Relaxed structures from a DFT study of these cases:
- the reaction N-H* + RuO4 → N-RuO3(OH)* on β-Si3N4(0001) with 6.0 OH and 6.0 NH per nm²
- the reaction O-H* + RuO4 → O-RuO3(OH)* on β-Si3N4(0001) with 6.0 OH and 6.0 NH per nm²
- RuO4 adsorbed on β-Si3N4(0001) with 6.0 OH and 6.0 NH per nm²

They can include metastable forms and reference structures, such as a clean host or a free molecule. Learned potentials proposed many of the starting structures, and made any amorphous part.

A slab (H36N60O13RuSi45), relaxed in r2SCAN+rVV10 with the first 60 atoms held:
155
Lattice="13.1581 0 0 -6.5791 11.3953 0 0 0 25" pbc="T T F"
H 10.907 0.976 6
H 6.859 1.361 6
H 1.971 1.461 6
H 4.328 4.775 6
H 0.28 5.159 6
H 8.55 5.26 6
H -2.251 8.573 6
H 6.859 8.958 6
H 1.971 9.058 6
H 4.546 1.866 6.36
H -0.657 2.727 6.36
H 9.268 3.005 6.359
H -2.033 5.664 6.36
H 5.922 6.525 6.36
H 2.69 6.803 6.359
H 4.546 9.463 6.36
H -0.657 10.323 6.36
H -3.89 10.602 6.359
N 8.772 0 7.197
Si 10.487 0.212 7.197
Si 7.731 1.378 7.197
Si 1.52 2.207 7.197
N -0.203 2.392 7.197
N 4.609 2.426 7.197
N 8.752 2.779 7.197
N 2.193 3.798 7.197
Si 3.908 4.011 7.197
Si 1.152 5.177 7.197
Si 8.099 6.006 7.197
N -1.97 6.225 7.197
N 6.376 6.19 7.197
N 2.173 6.577 7.197
N -4.386 7.597 7.197
Si -2.672 7.809 7.197
Si 7.731 8.975 7.197
Si 1.52 9.804 7.197
N -0.203 9.989 7.197
N 4.609 10.023 7.197
N -4.406 10.375 7.197
N 4.386 0 8.649
N 10.985 1.02 8.649
N 1.97 1.372 8.649
N 6.782 1.406 8.649
Si 5.059 1.591 8.649
Si -1.152 2.42 8.649
Si 9.251 3.586 8.649
N -2.193 3.798 8.649
N 4.406 4.818 8.649
N 0.203 5.205 8.649
N 8.549 5.171 8.649
Si -1.52 5.39 8.649
Si 5.427 6.218 8.649
Si 2.672 7.384 8.649
N 4.386 7.597 8.649
N -2.173 8.617 8.649
N 1.97 8.969 8.649
N 6.782 9.003 8.649
Si 5.059 9.188 8.649
Si -1.152 10.017 8.649
Si -3.908 11.183 8.649
N 8.772 -0.001 10.119
Si 10.492 0.197 10.098
Si 7.739 1.39 10.099
Si 1.505 2.21 10.099
N -0.22 2.397 10.098
N 4.614 2.407 10.102
N 8.764 2.791 10.098
N 2.194 3.798 10.12
Si 3.914 3.996 10.1
Si 1.162 5.19 10.098
Si 8.082 6.009 10.098
N -1.964 6.209 10.099
N 6.357 6.195 10.101
N 2.187 6.59 10.101
N -4.386 7.597 10.12
Si -2.666 7.796 10.099
Si 7.739 8.988 10.098
Si 1.504 9.805 10.099
N -0.222 9.993 10.101
N 4.613 10.004 10.1
N -4.394 10.389 10.099
N 10.997 0.994 11.547
N 0.222 5.228 11.55
N 8.521 5.175 11.548
N 6.8 9.023 11.549
N 1.939 1.377 11.553
N 6.801 1.429 11.554
Si 5.079 1.586 11.567
Si -1.167 2.406 11.558
Si 9.247 3.608 11.557
N 4.415 4.789 11.553
Si -1.498 5.385 11.56
Si 5.413 6.2 11.566
Si 2.664 7.403 11.566
N -2.163 8.59 11.553
N 1.94 8.973 11.552
Si 5.079 9.182 11.564
Si -1.166 10.003 11.566
Si -3.916 11.203 11.562
N 4.384 -0.001 11.658
N -2.192 3.801 11.651
N 4.385 7.595 11.664
Si 10.472 0.222 13.015
Si 7.742 1.368 13.017
Si 1.526 2.219 13.018
N -0.174 2.429 12.963
N 4.566 2.438 12.973
N 8.772 2.736 12.961
Si 3.89 4.013 13.021
Si 1.152 5.157 13.019
Si 8.114 6.012 13.017
N -2.014 6.236 12.966
N 6.411 6.214 12.971
N 2.178 6.531 12.971
Si -2.69 7.81 13.016
Si 7.729 8.952 13.018
Si 1.535 9.818 13.018
N -0.17 10.019 12.974
N 4.568 10.041 12.968
N -4.405 10.329 12.966
N 8.775 0.002 13.139
N 2.191 3.796 13.149
N 8.772 7.594 13.148
H 9.54 2.648 13.627
H -0.483 3.137 13.629
H -2.474 5.613 13.63
H 2.947 6.442 13.636
H 6.107 6.926 13.634
H 4.107 9.422 13.634
H -3.632 10.258 13.627
H -0.489 10.721 13.644
H 4.14 1.807 13.652
H 1.805 0.428 14.23
H -1.303 8.992 14.218
O 10.928 1.09 14.319
O 2.002 1.375 14.332
O 6.799 1.353 14.342
H 11.846 1.396 14.254
H 6.046 1.96 14.284
H 8.45 4.234 14.253
O 4.345 4.883 14.325
O 0.171 5.118 14.321
H 5.263 5.19 14.258
O 8.641 5.183 14.321
H -0.552 5.761 14.257
H 1.865 8.042 14.258
O -2.212 8.66 14.328
O 6.739 8.896 14.312
O 2.06 8.99 14.322
H 6.024 9.549 14.261
O 4.488 0.028 15.144
O -4.362 10.243 16.154
Ru -2.85 10.869 16.552
O -1.911 9.686 17.285
O 3.535 0.755 17.619

A slab (H36N60O13RuSi45), relaxed in r2SCAN+rVV10 with the first 60 atoms held:
155
Lattice="13.1581 0 0 -6.5791 11.3953 0 0 0 25" pbc="T T F"
H 10.907 0.976 6
H 6.859 1.361 6
H 1.971 1.461 6
H 4.328 4.775 6
H 0.28 5.159 6
H 8.55 5.26 6
H -2.251 8.573 6
H 6.859 8.958 6
H 1.971 9.058 6
H 4.546 1.866 6.36
H -0.657 2.727 6.36
H 9.268 3.005 6.359
H -2.033 5.664 6.36
H 5.922 6.525 6.36
H 2.69 6.803 6.359
H 4.546 9.463 6.36
H -0.657 10.323 6.36
H -3.89 10.602 6.359
N 8.772 0 7.197
Si 10.487 0.212 7.197
Si 7.731 1.378 7.197
Si 1.52 2.207 7.197
N -0.203 2.392 7.197
N 4.609 2.426 7.197
N 8.752 2.779 7.197
N 2.193 3.798 7.197
Si 3.908 4.011 7.197
Si 1.152 5.177 7.197
Si 8.099 6.006 7.197
N -1.97 6.225 7.197
N 6.376 6.19 7.197
N 2.173 6.577 7.197
N -4.386 7.597 7.197
Si -2.672 7.809 7.197
Si 7.731 8.975 7.197
Si 1.52 9.804 7.197
N -0.203 9.989 7.197
N 4.609 10.023 7.197
N -4.406 10.375 7.197
N 4.386 0 8.649
N 10.985 1.02 8.649
N 1.97 1.372 8.649
N 6.782 1.406 8.649
Si 5.059 1.591 8.649
Si -1.152 2.42 8.649
Si 9.251 3.586 8.649
N -2.193 3.798 8.649
N 4.406 4.818 8.649
N 0.203 5.205 8.649
N 8.549 5.171 8.649
Si -1.52 5.39 8.649
Si 5.427 6.218 8.649
Si 2.672 7.384 8.649
N 4.386 7.597 8.649
N -2.173 8.617 8.649
N 1.97 8.969 8.649
N 6.782 9.003 8.649
Si 5.059 9.188 8.649
Si -1.152 10.017 8.649
Si -3.908 11.183 8.649
N 8.771 0.004 10.12
Si 10.493 0.2 10.097
Si 7.738 1.394 10.098
Si 1.505 2.208 10.099
N -0.221 2.392 10.098
N 4.613 2.409 10.099
N 8.761 2.794 10.1
N 2.196 3.796 10.116
Si 3.914 3.998 10.102
Si 1.16 5.184 10.097
Si 8.08 6.009 10.098
N -1.966 6.207 10.098
N 6.355 6.197 10.102
N 2.181 6.591 10.1
N -4.386 7.598 10.122
Si -2.666 7.794 10.098
Si 7.74 8.989 10.099
Si 1.51 9.809 10.1
N -0.217 9.991 10.1
N 4.615 10.008 10.099
N -4.39 10.387 10.1
N 10.991 0.997 11.548
N 0.214 5.19 11.538
N 1.939 1.372 11.552
N 6.796 1.435 11.552
Si 5.072 1.592 11.564
Si -1.167 2.408 11.559
Si 9.242 3.612 11.56
N 4.416 4.792 11.554
N 8.518 5.179 11.551
Si -1.498 5.379 11.556
Si 5.408 6.205 11.569
Si 2.66 7.398 11.567
N -2.16 8.588 11.552
N 1.963 8.988 11.556
N 6.803 9.03 11.553
Si 5.08 9.184 11.561
Si -1.165 9.999 11.559
Si -3.912 11.201 11.564
N 4.389 -0.001 11.659
N 10.96 3.797 11.653
N 4.384 7.602 11.659
N 2.135 6.524 12.925
Si 10.468 0.228 13.013
Si 7.734 1.377 13.01
Si 1.525 2.215 13.018
N -0.18 2.418 12.969
N 4.559 2.444 12.97
N 8.761 2.745 12.969
Si 3.879 4.032 13.029
Si 1.147 5.153 13.01
Si 8.113 6.019 13.02
N -2.015 6.232 12.958
N 6.412 6.223 12.969
Si -2.683 7.807 13.017
Si 7.737 8.959 13.02
Si 1.54 9.82 13.008
N -0.164 10.021 12.97
N 4.567 10.047 12.966
N -4.389 10.329 12.971
N 8.766 0.015 13.148
N 2.184 3.79 13.141
N -4.381 7.599 13.155
H 4.095 1.819 13.631
H 9.533 2.653 13.629
H -0.478 3.139 13.625
H -2.457 5.609 13.632
H 6.092 6.915 13.646
H 4.116 9.419 13.629
H -3.623 10.26 13.641
H -0.48 10.757 13.6
H 2.567 6.815 13.794
H 11.838 1.408 14.244
H 6 1.982 14.185
H -1.263 8.967 14.178
H 6.033 9.576 14.241
H 1.866 0.437 14.257
O 10.924 1.089 14.323
O 2.019 1.391 14.334
O 6.749 1.368 14.32
H 8.44 4.241 14.253
O 0.174 5.109 14.322
H 5.273 5.161 14.282
O 8.634 5.189 14.325
H -0.524 5.78 14.278
O -2.174 8.649 14.322
O 2.097 8.944 14.283
O 6.756 8.934 14.324
O 4.359 4.85 14.351
H 1.85 9.301 15.143
O 4.373 0.058 15.225
O 0.098 10.181 16.076
Ru -1.228 11.114 16.559
O 5.871 1.144 17.275
O -2.12 10.246 17.683

A slab (H36N60O13RuSi45), relaxed in r2SCAN+rVV10 with the first 60 atoms held:
155
Lattice="13.1581 0 0 -6.5791 11.3953 0 0 0 25" pbc="T T F"
H 10.907 0.976 6
H 6.859 1.361 6
H 1.971 1.461 6
H 4.328 4.775 6
H 0.28 5.159 6
H 8.55 5.26 6
H -2.251 8.573 6
H 6.859 8.958 6
H 1.971 9.058 6
H 4.546 1.866 6.36
H -0.657 2.727 6.36
H 9.268 3.005 6.359
H -2.033 5.664 6.36
H 5.922 6.525 6.36
H 2.69 6.803 6.359
H 4.546 9.463 6.36
H -0.657 10.323 6.36
H -3.89 10.602 6.359
N 8.772 0 7.197
Si 10.487 0.212 7.197
Si 7.731 1.378 7.197
Si 1.52 2.207 7.197
N -0.203 2.392 7.197
N 4.609 2.426 7.197
N 8.752 2.779 7.197
N 2.193 3.798 7.197
Si 3.908 4.011 7.197
Si 1.152 5.177 7.197
Si 8.099 6.006 7.197
N -1.97 6.225 7.197
N 6.376 6.19 7.197
N 2.173 6.577 7.197
N -4.386 7.597 7.197
Si -2.672 7.809 7.197
Si 7.731 8.975 7.197
Si 1.52 9.804 7.197
N -0.203 9.989 7.197
N 4.609 10.023 7.197
N -4.406 10.375 7.197
N 4.386 0 8.649
N 10.985 1.02 8.649
N 1.97 1.372 8.649
N 6.782 1.406 8.649
Si 5.059 1.591 8.649
Si -1.152 2.42 8.649
Si 9.251 3.586 8.649
N -2.193 3.798 8.649
N 4.406 4.818 8.649
N 0.203 5.205 8.649
N 8.549 5.171 8.649
Si -1.52 5.39 8.649
Si 5.427 6.218 8.649
Si 2.672 7.384 8.649
N 4.386 7.597 8.649
N -2.173 8.617 8.649
N 1.97 8.969 8.649
N 6.782 9.003 8.649
Si 5.059 9.188 8.649
Si -1.152 10.017 8.649
Si -3.908 11.183 8.649
N 8.768 -0.001 10.116
Si 10.488 0.202 10.097
Si 7.738 1.39 10.099
Si 1.503 2.21 10.098
N -0.221 2.397 10.098
N 4.611 2.406 10.1
N 8.76 2.794 10.098
N 2.194 3.798 10.122
Si 3.914 3.996 10.099
Si 1.164 5.192 10.098
Si 8.084 6.007 10.097
N -1.961 6.209 10.1
N 6.359 6.192 10.099
N 2.189 6.591 10.102
N -4.382 7.596 10.121
Si -2.662 7.796 10.098
Si 7.739 8.981 10.1
Si 1.505 9.804 10.102
N -0.221 9.994 10.099
N 4.617 10.01 10.1
N -4.398 10.387 10.1
N 10.966 1.018 11.538
N 8.525 5.177 11.548
N 1.938 1.375 11.552
N 6.797 1.433 11.552
Si 5.077 1.586 11.564
Si -1.173 2.406 11.556
Si 9.247 3.606 11.559
N 4.418 4.787 11.553
N 0.226 5.227 11.551
Si -1.493 5.384 11.559
Si 5.414 6.202 11.561
Si 2.67 7.408 11.568
N -2.156 8.591 11.551
N 1.942 8.974 11.554
N 6.802 9 11.557
Si 5.077 9.191 11.568
Si -1.158 10.005 11.564
Si -3.916 11.204 11.559
N -2.193 3.804 11.653
N 4.392 7.596 11.658
N -2.196 11.393 11.658
N 4.583 10.082 12.925
Si 10.468 0.228 13.01
Si 7.734 1.371 13.018
Si 1.522 2.218 13.017
N -0.176 2.428 12.957
N 4.56 2.434 12.972
N 8.762 2.745 12.969
Si 3.89 4.013 13.02
Si 1.156 5.158 13.02
Si 8.121 6.014 13.013
N -2.003 6.234 12.969
N 6.418 6.215 12.966
N 2.183 6.529 12.969
Si -2.674 7.807 13.01
Si 7.735 8.95 13.008
Si 1.552 9.818 13.029
N -0.163 10.023 12.97
N -4.397 10.326 12.97
N 8.769 0.012 13.141
N -4.37 7.595 13.149
N 2.192 3.793 13.156
H 4.119 1.805 13.642
H 9.536 2.643 13.625
H -0.494 3.124 13.631
H -2.467 5.611 13.63
H 2.944 6.459 13.644
H 6.099 6.92 13.629
H -3.601 10.232 13.6
H -0.473 10.738 13.631
H 4.621 9.564 13.794
H 1.82 0.408 14.175
H 8.458 4.237 14.243
H 5.277 5.181 14.24
H -1.279 9.007 14.175
O 10.916 1.093 14.322
O 1.996 1.356 14.322
O 6.775 1.352 14.335
H 11.846 1.363 14.278
H 6.024 1.962 14.26
O 4.359 4.876 14.324
O 0.177 5.124 14.326
O 8.638 5.189 14.324
H -0.546 5.767 14.255
H 1.836 8.045 14.28
O -2.184 8.664 14.317
O 6.698 8.907 14.284
O 2.021 8.993 14.35
H 7.132 8.932 15.143
O -2.148 11.376 15.21
O -4.371 9.984 16.084
Ru -2.898 10.675 16.55
O -1.899 9.516 17.237
O 3.38 0.472 17.691

A slab (H36N60O13RuSi45), relaxed in r2SCAN+rVV10 with the first 60 atoms held:
155
Lattice="13.1581 0 0 -6.5791 11.3953 0 0 0 25" pbc="T T F"
H 10.907 0.976 6
H 6.859 1.361 6
H 1.971 1.461 6
H 4.328 4.775 6
H 0.28 5.159 6
H 8.55 5.26 6
H -2.251 8.573 6
H 6.859 8.958 6
H 1.971 9.058 6
H 4.546 1.866 6.36
H -0.657 2.727 6.36
H 9.268 3.005 6.359
H -2.033 5.664 6.36
H 5.922 6.525 6.36
H 2.69 6.803 6.359
H 4.546 9.463 6.36
H -0.657 10.323 6.36
H -3.89 10.602 6.359
N 8.772 0 7.197
Si 10.487 0.212 7.197
Si 7.731 1.378 7.197
Si 1.52 2.207 7.197
N -0.203 2.392 7.197
N 4.609 2.426 7.197
N 8.752 2.779 7.197
N 2.193 3.798 7.197
Si 3.908 4.011 7.197
Si 1.152 5.177 7.197
Si 8.099 6.006 7.197
N -1.97 6.225 7.197
N 6.376 6.19 7.197
N 2.173 6.577 7.197
N -4.386 7.597 7.197
Si -2.672 7.809 7.197
Si 7.731 8.975 7.197
Si 1.52 9.804 7.197
N -0.203 9.989 7.197
N 4.609 10.023 7.197
N -4.406 10.375 7.197
N 4.386 0 8.649
N 10.985 1.02 8.649
N 1.97 1.372 8.649
N 6.782 1.406 8.649
Si 5.059 1.591 8.649
Si -1.152 2.42 8.649
Si 9.251 3.586 8.649
N -2.193 3.798 8.649
N 4.406 4.818 8.649
N 0.203 5.205 8.649
N 8.549 5.171 8.649
Si -1.52 5.39 8.649
Si 5.427 6.218 8.649
Si 2.672 7.384 8.649
N 4.386 7.597 8.649
N -2.173 8.617 8.649
N 1.97 8.969 8.649
N 6.782 9.003 8.649
Si 5.059 9.188 8.649
Si -1.152 10.017 8.649
Si -3.908 11.183 8.649
N 8.772 0 10.12
Si 10.492 0.197 10.098
Si 7.74 1.39 10.099
Si 1.505 2.209 10.099
N -0.22 2.395 10.099
N 4.614 2.409 10.099
N 8.765 2.79 10.097
N 2.193 3.798 10.119
Si 3.913 3.997 10.098
Si 1.162 5.19 10.098
Si 8.083 6.009 10.098
N -1.965 6.208 10.098
N 6.357 6.196 10.1
N 2.186 6.591 10.101
N -4.387 7.598 10.119
Si -2.666 7.796 10.099
Si 7.739 8.988 10.099
Si 1.503 9.806 10.099
N -0.222 9.994 10.102
N 4.613 10.005 10.1
N -4.393 10.389 10.101
N 10.996 0.991 11.55
N 4.414 4.793 11.549
N 0.221 5.226 11.548
N 8.521 5.173 11.547
N 1.942 1.377 11.553
N 6.802 1.431 11.553
Si 5.081 1.588 11.562
Si -1.167 2.403 11.56
Si 9.247 3.606 11.558
Si -1.499 5.382 11.557
Si 5.413 6.203 11.564
Si 2.663 7.406 11.566
N -2.163 8.59 11.554
N 1.939 8.976 11.553
N 6.8 9.027 11.552
Si 5.079 9.185 11.565
Si -1.166 10.002 11.567
Si -3.913 11.202 11.566
N 4.386 0.002 11.657
N -2.192 3.796 11.651
N 4.385 7.598 11.664
Si 10.469 0.222 13.018
Si 7.738 1.368 13.018
Si 1.529 2.223 13.016
N -0.172 2.425 12.966
N 4.568 2.448 12.966
N 8.771 2.735 12.962
Si 3.888 4.024 13.018
Si 1.149 5.16 13.017
Si 8.115 6.014 13.014
N -2.017 6.229 12.961
N 6.412 6.216 12.968
N 2.175 6.534 12.971
Si -2.687 7.806 13.017
Si 7.736 8.956 13.018
Si 1.53 9.818 13.021
N -0.172 10.02 12.973
N 4.566 10.04 12.971
N -4.397 10.332 12.974
N 8.77 0.003 13.149
N 2.191 3.8 13.147
N 8.772 7.594 13.139
H 4.122 1.814 13.627
H 9.538 2.648 13.628
H -0.482 3.133 13.631
H -2.476 5.608 13.627
H 2.944 6.443 13.635
H 6.107 6.924 13.635
H 4.1 9.42 13.634
H -3.63 10.26 13.645
H -0.506 10.705 13.652
H 1.854 0.431 14.221
H 6.046 2.021 14.227
H 6.022 9.55 14.247
O 10.925 1.091 14.322
O 2.025 1.384 14.328
O 6.769 1.38 14.332
H 11.844 1.394 14.26
H 8.449 4.237 14.254
O 4.334 4.908 14.313
O 0.168 5.118 14.321
H 5.258 5.199 14.263
O 8.64 5.186 14.319
H -0.558 5.759 14.254
H 1.862 8.042 14.26
O -2.229 8.629 14.343
O 6.755 8.918 14.322
H -1.327 8.978 14.286
O 2.056 8.99 14.325
O -2.21 11.295 15.134
O 4.449 2.449 16.17
Ru 4.252 0.821 16.55
O 2.757 0.573 17.273
O 5.457 0.353 17.62

A slab (H36N60O13RuSi45), relaxed in r2SCAN+rVV10 with the first 60 atoms held:
155
Lattice="13.1581 0 0 -6.5791 11.3953 0 0 0 25" pbc="T T F"
H 10.907 0.976 6
H 6.859 1.361 6
H 1.971 1.461 6
H 4.328 4.775 6
H 0.28 5.159 6
H 8.55 5.26 6
H -2.251 8.573 6
H 6.859 8.958 6
H 1.971 9.058 6
H 4.546 1.866 6.36
H -0.657 2.727 6.36
H 9.268 3.005 6.359
H -2.033 5.664 6.36
H 5.922 6.525 6.36
H 2.69 6.803 6.359
H 4.546 9.463 6.36
H -0.657 10.323 6.36
H -3.89 10.602 6.359
N 8.772 0 7.197
Si 10.487 0.212 7.197
Si 7.731 1.378 7.197
Si 1.52 2.207 7.197
N -0.203 2.392 7.197
N 4.609 2.426 7.197
N 8.752 2.779 7.197
N 2.193 3.798 7.197
Si 3.908 4.011 7.197
Si 1.152 5.177 7.197
Si 8.099 6.006 7.197
N -1.97 6.225 7.197
N 6.376 6.19 7.197
N 2.173 6.577 7.197
N -4.386 7.597 7.197
Si -2.672 7.809 7.197
Si 7.731 8.975 7.197
Si 1.52 9.804 7.197
N -0.203 9.989 7.197
N 4.609 10.023 7.197
N -4.406 10.375 7.197
N 4.386 0 8.649
N 10.985 1.02 8.649
N 1.97 1.372 8.649
N 6.782 1.406 8.649
Si 5.059 1.591 8.649
Si -1.152 2.42 8.649
Si 9.251 3.586 8.649
N -2.193 3.798 8.649
N 4.406 4.818 8.649
N 0.203 5.205 8.649
N 8.549 5.171 8.649
Si -1.52 5.39 8.649
Si 5.427 6.218 8.649
Si 2.672 7.384 8.649
N 4.386 7.597 8.649
N -2.173 8.617 8.649
N 1.97 8.969 8.649
N 6.782 9.003 8.649
Si 5.059 9.188 8.649
Si -1.152 10.017 8.649
Si -3.908 11.183 8.649
N 8.772 0 10.119
Si 10.492 0.199 10.098
Si 7.74 1.391 10.098
Si 1.504 2.21 10.098
N -0.221 2.397 10.1
N 4.613 2.409 10.099
N 8.765 2.792 10.1
N 2.193 3.798 10.119
Si 3.913 3.997 10.098
Si 1.161 5.189 10.098
Si 8.083 6.008 10.098
N -1.965 6.207 10.1
N 6.357 6.195 10.101
N 2.187 6.59 10.101
N -4.386 7.597 10.119
Si -2.666 7.795 10.098
Si 7.739 8.987 10.098
Si 1.505 9.806 10.098
N -0.22 9.994 10.099
N 4.614 10.005 10.101
N -4.393 10.388 10.099
N 10.992 0.997 11.548
N 1.943 1.376 11.548
N 6.799 1.428 11.548
N 4.414 4.794 11.55
N 0.219 5.223 11.549
N 8.525 5.175 11.548
N -2.163 8.592 11.548
N 1.944 8.974 11.55
N 6.799 9.023 11.55
Si 5.078 1.587 11.562
Si -1.165 2.405 11.564
Si 9.244 3.605 11.564
Si -1.5 5.386 11.564
Si 5.415 6.203 11.566
Si 2.664 7.403 11.567
Si 5.079 9.185 11.567
Si -1.165 10.002 11.562
Si -3.914 11.202 11.562
N 4.386 0 11.661
N -2.193 3.799 11.664
N 4.386 7.597 11.67
Si 10.468 0.226 13.017
Si 7.73 1.36 13.016
Si 1.536 2.216 13.016
N -0.167 2.416 12.969
N 4.566 2.443 12.967
N 8.755 2.735 12.969
Si 3.889 4.018 13.015
Si 1.15 5.155 13.017
Si 8.119 6.015 13.017
N -2.009 6.245 12.969
N 6.417 6.21 12.966
N 2.169 6.531 12.966
Si -2.687 7.82 13.016
Si 7.733 8.956 13.015
Si 1.536 9.817 13.014
N -0.168 10.017 12.967
N 4.572 10.05 12.966
N -4.399 10.33 12.967
N 8.771 0.002 13.142
N 2.192 3.797 13.142
N -4.385 7.597 13.142
H 4.103 1.822 13.631
H 9.522 2.646 13.635
H -0.474 3.124 13.636
H -2.468 5.624 13.636
H -3.63 10.239 13.631
H -0.474 10.729 13.631
H 2.914 6.466 13.659
H 6.102 6.89 13.658
H 4.141 9.438 13.658
H 1.871 0.438 14.25
O 10.916 1.096 14.323
O 6.749 1.319 14.32
O 2.062 1.387 14.32
H 11.837 1.393 14.268
H 6.023 1.959 14.25
H 8.448 4.243 14.262
O 4.349 4.871 14.327
O 0.172 5.107 14.323
H 5.274 5.157 14.289
O 8.648 5.19 14.322
H -0.546 5.757 14.269
H 1.828 8.051 14.296
O -2.233 8.689 14.32
O 6.766 8.927 14.328
H -1.316 8.998 14.25
O 2.045 8.995 14.328
H 6.056 9.586 14.293
O 5.704 6.719 16.086
O 2.969 6.897 16.083
O 4.49 9.176 16.087
Ru 4.387 7.597 16.664
O 4.384 7.595 18.343

A slab (H36N60O13RuSi45), relaxed in r2SCAN+rVV10 with the first 60 atoms held:
155
Lattice="13.1581 0 0 -6.5791 11.3953 0 0 0 25" pbc="T T F"
H 10.907 0.976 6
H 6.859 1.361 6
H 1.971 1.461 6
H 4.328 4.775 6
H 0.28 5.159 6
H 8.55 5.26 6
H -2.251 8.573 6
H 6.859 8.958 6
H 1.971 9.058 6
H 4.546 1.866 6.36
H -0.657 2.727 6.36
H 9.268 3.005 6.359
H -2.033 5.664 6.36
H 5.922 6.525 6.36
H 2.69 6.803 6.359
H 4.546 9.463 6.36
H -0.657 10.323 6.36
H -3.89 10.602 6.359
N 8.772 0 7.197
Si 10.487 0.212 7.197
Si 7.731 1.378 7.197
Si 1.52 2.207 7.197
N -0.203 2.392 7.197
N 4.609 2.426 7.197
N 8.752 2.779 7.197
N 2.193 3.798 7.197
Si 3.908 4.011 7.197
Si 1.152 5.177 7.197
Si 8.099 6.006 7.197
N -1.97 6.225 7.197
N 6.376 6.19 7.197
N 2.173 6.577 7.197
N -4.386 7.597 7.197
Si -2.672 7.809 7.197
Si 7.731 8.975 7.197
Si 1.52 9.804 7.197
N -0.203 9.989 7.197
N 4.609 10.023 7.197
N -4.406 10.375 7.197
N 4.386 0 8.649
N 10.985 1.02 8.649
N 1.97 1.372 8.649
N 6.782 1.406 8.649
Si 5.059 1.591 8.649
Si -1.152 2.42 8.649
Si 9.251 3.586 8.649
N -2.193 3.798 8.649
N 4.406 4.818 8.649
N 0.203 5.205 8.649
N 8.549 5.171 8.649
Si -1.52 5.39 8.649
Si 5.427 6.218 8.649
Si 2.672 7.384 8.649
N 4.386 7.597 8.649
N -2.173 8.617 8.649
N 1.97 8.969 8.649
N 6.782 9.003 8.649
Si 5.059 9.188 8.649
Si -1.152 10.017 8.649
Si -3.908 11.183 8.649
N 8.772 0 10.12
Si 10.493 0.197 10.098
Si 7.739 1.39 10.099
Si 1.505 2.209 10.097
N -0.221 2.396 10.1
N 4.615 2.41 10.103
N 8.767 2.789 10.099
N 2.191 3.798 10.114
Si 3.911 3.998 10.098
Si 1.161 5.189 10.097
Si 8.083 6.008 10.097
N -1.966 6.209 10.099
N 6.357 6.192 10.101
N 2.186 6.59 10.1
N -4.386 7.598 10.12
Si -2.666 7.797 10.099
Si 7.74 8.988 10.1
Si 1.505 9.806 10.098
N -0.221 9.997 10.1
N 4.614 10.004 10.101
N -4.391 10.388 10.1
N 10.995 0.994 11.549
N 1.943 1.375 11.547
N 4.405 4.797 11.549
N 0.218 5.229 11.546
N 8.532 5.175 11.543
N -2.163 8.595 11.549
N 1.944 8.973 11.549
N 6.802 1.432 11.554
Si 5.08 1.595 11.571
Si -1.163 2.403 11.564
Si 9.25 3.605 11.557
Si -1.5 5.388 11.562
Si 5.416 6.198 11.568
Si 2.666 7.402 11.564
N 6.8 9.025 11.55
Si 5.08 9.179 11.565
Si -1.164 10.006 11.565
Si -3.914 11.201 11.566
N 4.387 0.006 11.67
N -2.189 3.798 11.661
N 4.386 7.593 11.664
Si 10.475 0.218 13.016
Si 7.737 1.36 13.018
Si 1.536 2.217 13.012
N -0.169 2.413 12.971
N 4.58 2.46 12.981
N 8.769 2.735 12.971
Si 3.883 4.028 13.016
Si 1.148 5.158 13.012
Si 8.119 6.019 13.007
N -2.007 6.246 12.968
N 6.425 6.202 12.953
N 2.172 6.534 12.97
Si -2.685 7.822 13.018
Si 7.727 8.951 13.021
Si 1.54 9.815 13.015
N -0.164 10.019 12.969
N 4.569 10.037 12.969
N -4.403 10.328 12.969
N 8.776 0.001 13.142
N 2.185 3.798 13.122
N -4.382 7.597 13.15
H 4.119 1.84 13.647
H 9.547 2.618 13.623
H -0.473 3.127 13.634
H -2.473 5.626 13.631
H 2.937 6.451 13.639
H 4.112 9.417 13.637
H -3.637 10.241 13.636
H -0.472 10.726 13.635
H 6.058 6.796 13.691
H 8.532 4.2 14.098
H 1.873 0.446 14.256
O 10.931 1.084 14.32
O 6.762 1.318 14.328
O 2.068 1.394 14.318
H 11.847 1.397 14.25
H 6.051 1.977 14.274
O 4.264 4.91 14.335
O 0.17 5.112 14.318
O 8.654 5.153 14.29
H -0.554 5.754 14.253
H 1.864 8.04 14.254
O -2.227 8.689 14.322
O 6.757 8.919 14.331
H -1.309 8.995 14.252
O 2.061 8.988 14.321
H 6.033 9.561 14.267
H 5.194 4.935 14.583
O 6.462 3.878 15.858
O 9.035 2.9 16.115
Ru 7.766 3.665 16.915
O 8.272 5.148 17.514
O 7.276 2.703 18.2
